Relaxed point defects in Cu2SiS3 (Cc)

Each is one defect in a periodic cell, named by the atoms that it adds and removes. Nearby atoms may have rearranged, and its site needn't be the most stable one. Unless it was free, the lattice is the bulk crystal's, which may come from another functional.

Fe in place of one Si atom (Cu16FeS24Si7, charge -2, atomic moments summing to 3.7 μB), loosely relaxed in r2SCAN:
48
Lattice="-5.1343 5.5517 5.9666 -5.1343 -5.5517 5.9666 7.4823 5.5517 5.9733" pbc="T T T"
Cu -1.026 -0.956 3.016
S -2.066 0.929 3.701
S 1.187 2.663 3.69
Cu -1.958 0.941 6
Cu -5.129 2.709 5.978
Cu 1.166 2.734 5.954
Fe -4.987 -0.949 6.092
Si -1.899 4.615 6.071
Si 4.44 4.616 6.101
S 3.355 2.908 6.641
S -2.934 2.886 6.66
S 0.12 4.618 6.654
S 6.449 4.601 6.694
S -2.836 -0.942 6.756
S 0.234 0.843 6.833
Cu -2.973 2.814 8.938
Cu 3.379 2.828 8.912
Cu 0.209 4.613 8.939
Cu -6.168 -2.748 8.952
Cu -2.935 -0.95 8.989
Si -6.059 1.001 9.019
Si 3.399 6.439 9.05
Si 0.308 0.955 9.078
Si -2.879 6.512 9.068
S -4.032 0.942 9.644
S -0.773 2.666 9.625
S 2.325 0.94 9.657
S -7.107 2.68 9.734
S 2.367 4.705 9.702
S -0.861 6.486 9.656
S 2.39 8.2 9.663
S -7.112 -0.831 9.814
S -0.777 -0.833 9.827
S -3.954 4.711 9.816
Cu -3.957 0.937 11.915
Cu -0.783 2.705 11.914
Cu 2.306 0.975 11.966
Cu -7.053 2.729 12.006
Cu -0.808 6.527 11.972
Si -3.833 4.596 12.068
S -1.817 4.606 12.619
S -1.798 0.841 12.748
S 1.296 2.813 12.701
S -4.857 2.873 12.664
S -8.108 0.85 12.792
S 1.302 6.445 12.858
Cu -4.924 2.82 14.947
Cu -1.796 4.583 14.921

Fe in place of one Si atom (Cu16FeS24Si7, atomic moments summing to 3.7 μB), loosely relaxed in r2SCAN:
48
Lattice="-5.1343 5.5517 5.9666 -5.1343 -5.5517 5.9666 7.4823 5.5517 5.9733" pbc="T T T"
Cu -1.014 -0.974 3.001
Cu -0.985 2.751 2.979
S -2.047 0.907 3.706
S 1.197 2.678 3.675
Cu 1.175 2.762 5.934
Fe -5.032 -0.939 6.028
Cu -1.974 0.924 5.994
Cu -5.124 2.71 5.977
Si -1.897 4.601 6.082
Si 4.429 4.604 6.095
S -2.929 -0.932 6.738
S -2.94 2.878 6.688
S 3.345 2.89 6.651
S 0.129 4.632 6.651
S 6.439 4.598 6.692
S 0.22 0.86 6.823
Cu 3.382 2.809 8.906
Cu 0.19 4.611 8.92
Cu -2.94 -0.934 8.976
Cu -2.946 2.824 8.962
Si -6.045 0.977 9.058
Si 0.304 0.956 9.076
Si -2.868 6.5 9.067
Si 3.413 6.465 9.054
S 2.322 0.93 9.662
S -4.013 0.95 9.661
S -7.107 2.674 9.728
S -0.762 2.679 9.654
S 2.353 4.695 9.666
S -0.855 6.489 9.666
S 2.386 8.204 9.672
S -7.1 -0.852 9.815
S -0.781 -0.839 9.812
S -3.958 4.714 9.814
Cu -3.949 0.961 11.936
Cu -0.762 2.711 11.924
Cu 2.303 0.966 11.953
Cu -7.063 2.782 11.992
Cu -0.813 6.512 11.977
Si -3.844 4.605 12.063
S -1.827 4.598 12.641
S 1.334 2.826 12.697
S -4.89 2.884 12.663
S -8.104 0.849 12.793
S -1.788 0.848 12.77
S 1.294 6.46 12.882
Cu -4.915 2.812 14.937
Cu -1.781 4.581 14.936

Fe in place of one Si atom (Cu16FeS24Si7, charge +2, atomic moments summing to 1.9 μB), relaxed in r2SCAN:
48
Lattice="-5.1343 5.5517 5.9666 -5.1343 -5.5517 5.9666 7.4823 5.5517 5.9733" pbc="T T T"
Cu -1.054 -0.974 3.019
Cu -0.973 2.717 2.964
S -2.061 0.909 3.723
S 1.195 2.681 3.67
Cu 1.19 2.783 5.925
Fe -5.035 -0.929 6.024
Cu -2.006 0.915 6.001
Cu -5.111 2.724 5.979
Si -1.904 4.607 6.078
Si 4.435 4.62 6.095
S -2.948 -0.954 6.725
S -2.939 2.875 6.694
S 3.349 2.897 6.659
S 0.124 4.629 6.662
S 6.447 4.604 6.717
S 0.216 0.869 6.82
Cu 3.398 2.818 8.915
Cu 0.186 4.618 8.917
Cu -2.947 -0.938 8.951
Si -6.05 0.961 9.038
Cu -2.935 2.813 8.964
Si 3.389 6.455 9.04
Cu 0.227 8.333 8.969
Si 0.302 0.949 9.075
Si -2.878 6.484 9.071
S -4.01 0.939 9.647
S 2.325 0.953 9.668
S -7.098 2.664 9.744
S -0.758 2.687 9.658
S 2.343 4.683 9.684
S -0.854 6.481 9.679
S 2.389 8.207 9.68
S -7.098 -0.861 9.805
S -0.777 -0.854 9.809
S -3.971 4.701 9.816
Cu -3.961 0.949 11.915
Cu 2.285 0.966 11.95
Cu -0.727 2.749 11.92
Cu -7.037 2.786 12.001
Cu -0.819 6.526 11.972
Si -3.84 4.613 12.066
S 1.359 2.843 12.694
S -4.876 2.869 12.667
S -1.819 4.609 12.659
S -8.108 0.859 12.791
S -1.786 0.872 12.753
S 1.306 6.448 12.855
Cu -1.786 4.598 14.951

Fe in place of one Si atom (Cu16FeS24Si7, charge -4, atomic moments summing to 3.5 μB), loosely relaxed in r2SCAN:
48
Lattice="-5.1343 5.5517 5.9666 -5.1343 -5.5517 5.9666 7.4823 5.5517 5.9733" pbc="T T T"
Cu -1.003 -0.891 3.067
S 1.181 2.633 3.646
S -2.06 0.98 3.756
Fe -4.883 -0.684 5.837
Cu 1.201 2.74 5.904
Si -1.913 4.71 5.978
Cu -1.843 1.069 6.06
Cu -5.15 2.904 6.057
Si 4.386 4.745 6.075
S 3.39 2.933 6.574
S 0.103 4.615 6.57
S -2.816 -0.851 6.721
S -2.927 2.999 6.699
S 6.406 4.759 6.727
S 0.299 0.833 6.853
Cu -6.13 -2.767 8.827
Cu 3.387 2.748 8.843
Cu 0.088 4.622 8.841
Cu -2.933 -0.987 8.949
Si -2.989 6.394 8.946
Si -6.061 0.995 8.967
Cu -3 2.841 8.997
Si 0.3 0.936 9.058
Cu 0.19 8.258 9.104
S 2.255 4.591 9.502
S -4.049 0.925 9.603
S 2.318 0.894 9.631
S -0.776 2.647 9.596
S -7.095 2.702 9.622
S -7.091 -0.854 9.723
S -0.965 6.421 9.658
S -0.752 -0.87 9.778
S 2.361 8.174 9.76
S -4.004 4.661 9.993
Si 3.342 6.311 10.159
Cu -3.909 0.913 11.878
Cu 2.35 1.07 11.923
Cu -0.655 2.703 11.907
Cu -6.925 2.907 11.875
Cu -0.834 6.492 11.969
Si -3.842 4.489 12.154
S -8.016 0.995 12.48
S -1.78 0.88 12.643
S 1.458 2.996 12.583
S -1.803 4.552 12.661
S -4.86 2.779 12.793
S 1.313 6.525 12.816
Cu -1.779 4.506 14.952

Fe in place of one Si atom (Cu16FeS24Si7, charge -3, atomic moments summing to 4.3 μB), loosely relaxed in r2SCAN:
48
Lattice="-5.1343 5.5517 5.9666 -5.1343 -5.5517 5.9666 7.4823 5.5517 5.9733" pbc="T T T"
Cu -1.022 -0.929 2.942
Cu -1.028 2.798 3.009
S -2.07 0.912 3.697
S 1.189 2.615 3.689
Cu -5.128 -4.568 6.02
Cu -1.904 0.906 6.01
Cu -5.124 2.711 5.999
Cu 1.151 2.688 5.964
Si -1.877 4.622 6.039
Fe -4.992 -0.962 6.097
Si 4.419 4.605 6.091
S -2.9 2.87 6.562
S 3.347 2.895 6.646
S 6.434 4.61 6.643
S 0.133 4.603 6.655
S -2.842 -0.95 6.754
S 0.215 0.862 6.984
Cu -2.894 2.74 8.831
Cu 3.379 2.83 8.919
Cu 0.186 4.631 8.948
Cu -2.965 -0.984 8.992
Si -6.044 1.016 9.003
Si -2.917 6.443 8.977
Cu 0.174 8.372 9.03
Si 3.391 6.445 9.065
Si 0.269 1.034 9.153
S -3.934 4.65 9.46
S -4.021 0.943 9.636
S 2.307 0.969 9.698
S -7.086 2.705 9.696
S -0.807 2.732 9.747
S 2.359 4.706 9.702
S -0.914 6.481 9.659
S 2.373 8.195 9.685
S -7.094 -0.817 9.796
S -0.803 -0.807 9.844
Cu -3.961 0.943 11.916
Cu -0.806 2.729 12.023
Cu -6.964 2.784 11.964
Cu -0.84 6.491 11.981
Si -3.862 4.643 12.078
S -8.042 0.9 12.699
S 1.307 2.8 12.729
S -4.833 2.857 12.73
S -1.831 4.613 12.728
S -1.8 0.829 12.772
S 1.3 6.444 12.847
Cu -1.81 4.595 15.003

Fe in place of one Si atom (Cu16FeS24Si7, charge -1, atomic moments summing to 4.6 μB), loosely relaxed in r2SCAN:
48
Lattice="-5.1343 5.5517 5.9666 -5.1343 -5.5517 5.9666 7.4823 5.5517 5.9733" pbc="T T T"
Cu -1.015 -0.966 3.018
S -2.053 0.923 3.695
S 1.194 2.664 3.687
Fe -5.01 -0.924 6.036
Cu -1.974 0.929 5.992
Cu -5.129 2.712 5.972
Cu 1.165 2.735 5.952
Si -1.897 4.603 6.074
Si 4.436 4.607 6.096
S 0.124 4.623 6.643
S -2.904 -0.943 6.74
S -2.938 2.882 6.67
S 3.348 2.903 6.652
S 6.442 4.597 6.699
S 0.22 0.841 6.831
Cu -6.141 -2.764 8.945
Cu -2.964 2.818 8.947
Cu 3.378 2.816 8.92
Cu 0.18 4.613 8.917
Cu -2.941 -0.946 8.982
Si 3.414 6.462 9.042
Si -6.05 0.989 9.054
Si 0.303 0.954 9.077
Si -2.875 6.502 9.075
S -0.77 2.669 9.637
S -4.021 0.944 9.654
S 2.319 0.936 9.664
S -7.104 2.676 9.737
S 2.347 4.71 9.66
S -0.859 6.486 9.663
S 2.391 8.202 9.663
S -7.107 -0.838 9.809
S -0.779 -0.837 9.82
S -3.954 4.707 9.818
Cu -3.945 0.948 11.931
Cu -0.751 2.716 11.92
Cu 2.309 0.96 11.967
Cu -7.061 2.74 12.014
Cu -0.814 6.524 11.976
Si -3.838 4.597 12.068
S -1.82 4.603 12.632
S 1.349 2.837 12.687
S -4.872 2.877 12.668
S -8.104 0.84 12.798
S -1.779 0.851 12.755
S 1.295 6.465 12.88
Cu -4.924 2.816 14.947
Cu -1.793 4.586 14.929

Fe in place of one Si atom (Cu16FeS24Si7, charge +1, atomic moments summing to 2.8 μB), loosely relaxed in r2SCAN:
48
Lattice="-5.1343 5.5517 5.9666 -5.1343 -5.5517 5.9666 7.4823 5.5517 5.9733" pbc="T T T"
Cu -1.023 -0.977 3.007
Cu -0.969 2.727 2.959
S -2.053 0.906 3.717
S 1.196 2.673 3.674
Cu 1.177 2.758 5.933
Fe -5.029 -0.905 6.018
Cu -1.992 0.918 5.997
Cu -5.115 2.719 5.984
Si -1.89 4.606 6.074
Si 4.429 4.606 6.1
S 0.134 4.628 6.649
S -2.931 -0.955 6.731
S -2.937 2.885 6.693
S 3.341 2.89 6.658
S 6.442 4.604 6.698
S 0.208 0.854 6.828
Cu 3.381 2.808 8.909
Cu 0.198 4.605 8.913
Cu -2.945 -0.942 8.962
Cu -2.944 2.818 8.966
Si 0.301 0.95 9.081
Si -6.05 0.967 9.062
Si -2.861 6.49 9.066
Si 3.402 6.472 9.051
S -4.008 0.943 9.659
S 2.319 0.937 9.669
S -7.105 2.673 9.728
S -0.76 2.681 9.655
S 2.35 4.692 9.669
S -0.849 6.486 9.662
S 2.389 8.213 9.681
S -7.105 -0.862 9.81
S -0.784 -0.848 9.817
S -3.962 4.712 9.813
Cu -3.949 0.961 11.935
Cu -0.75 2.726 11.921
Cu 2.284 0.973 11.962
Cu -7.052 2.767 11.993
Cu -0.811 6.521 11.969
Si -3.846 4.605 12.063
S -1.83 4.607 12.647
S -4.891 2.88 12.666
S 1.349 2.858 12.686
S -8.108 0.843 12.792
S -1.785 0.858 12.766
S 1.289 6.47 12.881
Cu -4.904 2.806 14.937
Cu -1.786 4.591 14.937
